Relaxed structures from a DFT study of Zr at the coincidence interface of Cu(111) with Ti-terminated TiN(111)

They can include metastable forms and reference structures, such as a clean host or a free molecule. Learned potentials proposed many of the starting structures, and made any amorphous part.

A slab (Cu83N27Ti36Zr, net moment 5.6 μB), relaxed in r2SCAN with the first 30 atoms held:
147
Lattice="7.5849 4.3791 0 -7.5849 4.3791 0 0 0 34.93" pbc="T T F"
N -1.696 2.94 12.618
N 3.361 2.94 12.618
N 0.833 7.319 12.618
N 0.833 1.48 12.66
N -4.224 4.399 12.66
N 0.833 4.399 12.66
N 5.889 4.399 12.66
N -1.696 5.859 12.66
N 3.361 5.859 12.66
Ti -2.523 1.507 13.802
Ti 2.534 1.507 13.802
Ti -0.041 2.94 13.802
Ti 5.015 2.94 13.802
Ti -2.523 4.372 13.802
Ti 2.534 4.372 13.802
Ti 0.006 5.886 13.802
Ti 2.487 7.319 13.802
Ti 0.006 8.751 13.802
Cu -1.696 2.94 16.009
Cu 3.361 2.94 16.009
Cu 0.833 7.319 16.009
Cu -0.502 0.866 16.082
Cu -4.089 2.943 16.082
Cu 0.968 2.943 16.082
Cu -5.553 5.011 16.082
Cu -0.496 5.011 16.082
Cu 4.561 5.011 16.082
Cu -3.03 5.244 16.082
Cu 2.026 5.245 16.082
Cu -1.56 7.322 16.082
Ti -0.01 0.019 6.502
Ti -2.538 1.48 6.502
Ti 2.519 1.48 6.502
Ti -5.067 2.939 6.502
Ti -0.01 2.939 6.502
Ti 5.047 2.939 6.502
Ti -2.538 4.399 6.502
Ti 2.519 4.399 6.502
Ti -0.01 5.859 6.502
N -0.853 1.48 7.655
N -3.381 2.939 7.656
N 1.676 2.939 7.656
N -5.909 4.399 7.656
N -0.853 4.399 7.656
N 4.204 4.399 7.656
N -3.381 5.859 7.656
N 1.676 5.859 7.655
N -0.852 7.318 7.656
Ti 0.833 1.479 8.877
Ti -1.695 2.939 8.881
Ti 3.361 2.939 8.881
Ti -4.224 4.399 8.877
Ti 0.833 4.399 8.877
Ti 5.89 4.399 8.877
Ti -1.695 5.859 8.877
Ti 3.361 5.858 8.877
Ti 0.833 7.318 8.881
N -0.01 0.019 10.15
N -2.538 1.48 10.15
N 2.519 1.48 10.149
N -5.067 2.939 10.15
N -0.011 2.939 10.15
N 5.046 2.939 10.15
N -2.538 4.399 10.15
N 2.518 4.399 10.15
N -0.01 5.859 10.15
Ti -0.851 1.476 11.425
Ti -3.386 2.94 11.424
Ti 1.671 2.939 11.424
Ti -5.907 4.403 11.424
Ti -0.851 4.403 11.424
Ti 4.206 4.403 11.424
Ti -3.379 5.855 11.425
Ti 1.678 5.855 11.425
Ti -0.857 7.319 11.424
Cu -2.932 2.191 18.153
Cu -0.418 2.241 18.156
Cu 2.122 2.192 18.153
Cu -6.777 4.395 18.155
Cu -4.218 4.401 18.159
Cu -1.721 4.394 18.157
Cu 0.838 4.403 18.16
Cu 3.335 4.394 18.155
Cu 5.894 4.403 18.159
Cu -2.946 6.62 18.155
Cu -0.405 6.568 18.153
Cu 2.109 6.62 18.155
Cu -1.683 1.484 20.224
Cu 0.84 1.482 20.216
Cu -5.484 3.677 20.222
Cu -2.957 3.668 20.225
Cu -0.427 3.677 20.222
Cu 2.098 3.668 20.225
Cu 4.629 3.676 20.222
Cu -4.216 5.865 20.216
Cu -1.689 5.86 20.216
Cu 0.844 5.862 20.224
Cu 3.372 5.863 20.21
Cu -0.429 8.042 20.217
Cu -0.42 0.745 22.276
Cu -4.21 2.945 22.288
Cu -1.684 2.946 22.29
Cu 0.84 2.944 22.289
Cu 3.366 2.947 22.288
Cu -5.481 5.138 22.287
Cu -2.957 5.139 22.276
Cu -0.422 5.132 22.289
Cu 2.117 5.139 22.275
Cu 4.639 5.138 22.287
Cu -1.685 7.318 22.288
Cu 0.843 7.318 22.288
Cu -6.743 4.392 24.345
Cu -4.223 4.414 24.345
Cu 0.863 4.416 24.35
Cu 3.384 4.413 24.348
Cu 5.904 4.391 24.345
Cu -2.96 6.598 24.346
Cu 2.122 6.599 24.348
Cu -2.938 2.221 24.368
Cu -0.419 2.196 24.351
Cu 2.098 2.222 24.365
Cu -1.7 4.414 24.351
Cu -0.419 6.582 24.366
Cu -1.734 1.424 26.43
Cu 0.903 1.425 26.428
Cu -5.472 3.677 26.412
Cu -3.025 3.662 26.43
Cu 2.192 3.663 26.431
Cu 4.641 3.677 26.412
Cu -4.195 5.86 26.427
Cu -1.706 5.944 26.429
Cu 0.876 5.943 26.432
Cu 3.364 5.858 26.428
Cu -0.415 8.071 26.427
Zr -0.418 3.675 26.697
Cu -0.413 0.807 28.469
Cu -4.231 2.927 28.486
Cu 3.404 2.928 28.487
Cu -5.441 5.126 28.484
Cu -2.9 5.114 28.469
Cu 2.076 5.115 28.473
Cu 4.613 5.126 28.487
Cu -1.673 7.358 28.484
Cu 0.846 7.359 28.487
Cu -1.732 2.916 28.812
Cu 0.906 2.916 28.808
Cu -0.413 5.201 28.809

A slab (Cu84N27Ti36Zr, net moment 5.3 μB), relaxed in r2SCAN with the first 30 atoms held:
148
Lattice="7.5849 4.3791 0 -7.5849 4.3791 0 0 0 34.93" pbc="T T F"
N -1.696 2.94 12.618
N 3.361 2.94 12.618
N 0.833 7.319 12.618
N 0.833 1.48 12.66
N -4.224 4.399 12.66
N 0.833 4.399 12.66
N 5.889 4.399 12.66
N -1.696 5.859 12.66
N 3.361 5.859 12.66
Ti -2.523 1.507 13.802
Ti 2.534 1.507 13.802
Ti -0.041 2.94 13.802
Ti 5.015 2.94 13.802
Ti -2.523 4.372 13.802
Ti 2.534 4.372 13.802
Ti 0.006 5.886 13.802
Ti 2.487 7.319 13.802
Ti 0.006 8.751 13.802
Cu -1.696 2.94 16.009
Cu 3.361 2.94 16.009
Cu 0.833 7.319 16.009
Cu -0.502 0.866 16.082
Cu -4.089 2.943 16.082
Cu 0.968 2.943 16.082
Cu -5.553 5.011 16.082
Cu -0.496 5.011 16.082
Cu 4.561 5.011 16.082
Cu -3.03 5.244 16.082
Cu 2.026 5.245 16.082
Cu -1.56 7.322 16.082
Zr -1.693 2.935 4.335
Ti -0.024 0.044 6.478
Ti -2.522 1.507 6.526
Ti 2.518 1.479 6.484
Ti -5.04 2.939 6.478
Ti -0.041 2.939 6.526
Ti 5.047 2.939 6.484
Ti -2.522 4.372 6.525
Ti 2.518 4.4 6.484
Ti -0.023 5.836 6.478
N -5.911 4.395 7.63
N 1.674 5.862 7.63
N -0.848 7.318 7.63
N -0.851 1.476 7.688
N -3.384 2.939 7.688
N 1.694 2.939 7.65
N -0.851 4.402 7.688
N 4.195 4.383 7.65
N -3.39 5.875 7.65
Ti 0.843 1.476 8.872
Ti -1.695 2.939 8.927
Ti 3.361 2.939 8.874
Ti -4.232 4.406 8.872
Ti 0.843 4.403 8.872
Ti 5.888 4.388 8.872
Ti -1.697 5.87 8.872
Ti 3.353 5.852 8.872
Ti 0.833 7.318 8.86
N -0.009 0.018 10.144
N -5.068 2.939 10.144
N -0.009 5.861 10.144
N -2.541 1.475 10.156
N 2.519 1.48 10.152
N -0.005 2.94 10.156
N 5.046 2.939 10.152
N -2.541 4.403 10.156
N 2.518 4.399 10.152
Ti -0.85 1.474 11.427
Ti -3.388 2.94 11.426
Ti 1.669 2.94 11.421
Ti -5.908 4.402 11.421
Ti -0.849 4.406 11.427
Ti 4.207 4.405 11.421
Ti -3.378 5.854 11.421
Ti 1.677 5.856 11.421
Ti -0.856 7.319 11.421
Cu -2.936 2.19 18.154
Cu -0.421 2.241 18.154
Cu 2.121 2.19 18.154
Cu -6.779 4.393 18.155
Cu -4.222 4.401 18.158
Cu -1.722 4.393 18.155
Cu 0.835 4.401 18.158
Cu 3.334 4.393 18.154
Cu 5.892 4.401 18.158
Cu -2.949 6.62 18.154
Cu -0.408 6.569 18.154
Cu 2.108 6.62 18.154
Cu -1.688 1.482 20.222
Cu 0.836 1.48 20.215
Cu -5.488 3.676 20.222
Cu -2.961 3.667 20.223
Cu -0.431 3.676 20.222
Cu 2.095 3.667 20.223
Cu 4.626 3.676 20.222
Cu -4.216 5.862 20.222
Cu -1.692 5.86 20.215
Cu 0.841 5.862 20.222
Cu 3.364 5.859 20.215
Cu -0.433 8.046 20.223
Cu -0.428 0.752 22.286
Cu -4.222 2.94 22.286
Cu -1.694 2.941 22.285
Cu 0.834 2.94 22.286
Cu 3.363 2.941 22.285
Cu -5.486 5.132 22.285
Cu -2.957 5.131 22.286
Cu -0.43 5.132 22.285
Cu 2.1 5.131 22.286
Cu 4.627 5.132 22.285
Cu -1.694 7.319 22.286
Cu 0.835 7.321 22.285
Cu -2.955 2.213 24.351
Cu -0.427 2.213 24.352
Cu 2.101 2.213 24.351
Cu -6.748 4.402 24.351
Cu -4.22 4.403 24.351
Cu -1.691 4.402 24.351
Cu 0.837 4.403 24.351
Cu 3.366 4.402 24.351
Cu 5.894 4.403 24.351
Cu -2.955 6.592 24.352
Cu -0.427 6.592 24.351
Cu 2.102 6.592 24.352
Cu -1.688 1.485 26.411
Cu 0.841 1.485 26.41
Cu -5.48 3.674 26.411
Cu -2.952 3.675 26.411
Cu -0.424 3.674 26.411
Cu 2.104 3.675 26.411
Cu 4.633 3.674 26.411
Cu -4.216 5.864 26.411
Cu -1.688 5.864 26.41
Cu 0.84 5.864 26.411
Cu 3.369 5.864 26.41
Cu -0.424 8.054 26.411
Cu -0.424 0.755 28.452
Cu -4.217 2.944 28.452
Cu -1.689 2.945 28.453
Cu 0.84 2.944 28.452
Cu 3.368 2.945 28.453
Cu -5.481 5.134 28.452
Cu -2.953 5.134 28.452
Cu -0.424 5.134 28.452
Cu 2.104 5.134 28.452
Cu 4.632 5.134 28.452
Cu -1.689 7.323 28.452
Cu 0.84 7.324 28.453

A slab (Cu84N27Ti36Zr, net moment 1.2 μB), relaxed in r2SCAN with the first 30 atoms held:
148
Lattice="7.5849 4.3791 0 -7.5849 4.3791 0 0 0 34.93" pbc="T T F"
N -1.696 2.94 12.618
N 3.361 2.94 12.618
N 0.833 7.319 12.618
N 0.833 1.48 12.66
N -4.224 4.399 12.66
N 0.833 4.399 12.66
N 5.889 4.399 12.66
N -1.696 5.859 12.66
N 3.361 5.859 12.66
Ti -2.523 1.507 13.802
Ti 2.534 1.507 13.802
Ti -0.041 2.94 13.802
Ti 5.015 2.94 13.802
Ti -2.523 4.372 13.802
Ti 2.534 4.372 13.802
Ti 0.006 5.886 13.802
Ti 2.487 7.319 13.802
Ti 0.006 8.751 13.802
Cu -1.696 2.94 16.009
Cu 3.361 2.94 16.009
Cu 0.833 7.319 16.009
Cu -0.502 0.866 16.082
Cu -4.089 2.943 16.082
Cu 0.968 2.943 16.082
Cu -5.553 5.011 16.082
Cu -0.496 5.011 16.082
Cu 4.561 5.011 16.082
Cu -3.03 5.244 16.082
Cu 2.026 5.245 16.082
Cu -1.56 7.322 16.082
Zr -1.697 2.941 4.331
Ti -0.026 0.048 6.466
Ti -2.523 1.507 6.533
Ti 2.518 1.479 6.486
Ti -5.034 2.939 6.466
Ti -0.041 2.94 6.533
Ti 5.048 2.939 6.486
Ti -2.523 4.372 6.534
Ti 2.518 4.401 6.486
Ti -0.026 5.831 6.466
N 1.693 2.939 7.647
N -5.912 4.394 7.628
N 4.195 4.384 7.647
N -3.39 5.874 7.647
N 1.673 5.864 7.628
N -0.847 7.319 7.628
N -0.851 1.476 7.689
N -3.385 2.939 7.689
N -0.851 4.402 7.689
Ti 0.842 1.478 8.874
Ti -1.695 2.939 8.925
Ti 3.361 2.939 8.873
Ti -4.23 4.406 8.874
Ti 0.842 4.401 8.874
Ti 5.887 4.39 8.874
Ti -1.698 5.868 8.874
Ti 3.355 5.852 8.874
Ti 0.833 7.319 8.853
N -0.009 0.018 10.142
N -5.07 2.939 10.142
N -0.008 5.861 10.142
N -2.541 1.475 10.156
N 2.519 1.48 10.152
N -0.005 2.94 10.156
N 5.046 2.94 10.152
N -2.541 4.404 10.156
N 2.519 4.399 10.152
Ti -0.85 1.474 11.427
Ti -3.388 2.94 11.426
Ti 1.67 2.94 11.422
Ti -5.908 4.402 11.42
Ti -0.849 4.406 11.427
Ti 4.206 4.404 11.422
Ti -3.379 5.855 11.422
Ti 1.677 5.857 11.42
Ti -0.856 7.319 11.42
Cu -2.936 2.19 18.154
Cu -0.421 2.241 18.154
Cu 2.12 2.19 18.154
Cu -6.779 4.393 18.155
Cu -4.222 4.401 18.158
Cu -1.723 4.393 18.155
Cu 0.835 4.401 18.158
Cu 3.334 4.393 18.155
Cu 5.891 4.401 18.158
Cu -2.949 6.62 18.154
Cu -0.408 6.569 18.154
Cu 2.107 6.62 18.155
Cu -1.688 1.482 20.222
Cu 0.836 1.48 20.215
Cu -5.488 3.676 20.222
Cu -2.961 3.667 20.223
Cu -0.431 3.676 20.222
Cu 2.095 3.667 20.223
Cu 4.625 3.676 20.222
Cu -4.216 5.861 20.222
Cu -1.693 5.86 20.215
Cu 0.84 5.861 20.222
Cu 3.364 5.859 20.215
Cu -0.433 8.046 20.223
Cu -0.429 0.752 22.286
Cu -4.223 2.94 22.286
Cu -1.694 2.941 22.286
Cu 0.834 2.94 22.286
Cu 3.363 2.941 22.286
Cu -5.487 5.132 22.285
Cu -2.957 5.131 22.286
Cu -0.43 5.132 22.285
Cu 2.1 5.131 22.286
Cu 4.627 5.132 22.285
Cu -1.695 7.319 22.286
Cu 0.834 7.321 22.286
Cu -2.956 2.213 24.352
Cu -0.427 2.213 24.352
Cu 2.101 2.213 24.352
Cu -6.748 4.402 24.352
Cu -4.22 4.402 24.351
Cu -1.691 4.402 24.352
Cu 0.836 4.403 24.351
Cu 3.365 4.402 24.352
Cu 5.893 4.402 24.351
Cu -2.956 6.592 24.352
Cu -0.427 6.592 24.352
Cu 2.101 6.592 24.352
Cu -1.688 1.485 26.411
Cu 0.84 1.484 26.411
Cu -5.481 3.674 26.411
Cu -2.953 3.675 26.411
Cu -0.424 3.674 26.411
Cu 2.104 3.675 26.411
Cu 4.632 3.674 26.411
Cu -4.217 5.864 26.411
Cu -1.688 5.864 26.411
Cu 0.84 5.864 26.411
Cu 3.369 5.864 26.411
Cu -0.425 8.054 26.411
Cu -0.425 0.755 28.453
Cu -4.217 2.944 28.452
Cu -1.689 2.945 28.453
Cu 0.839 2.944 28.452
Cu 3.368 2.944 28.453
Cu -5.481 5.134 28.453
Cu -2.953 5.134 28.453
Cu -0.425 5.134 28.453
Cu 2.104 5.134 28.453
Cu 4.632 5.134 28.453
Cu -1.689 7.323 28.452
Cu 0.839 7.324 28.453
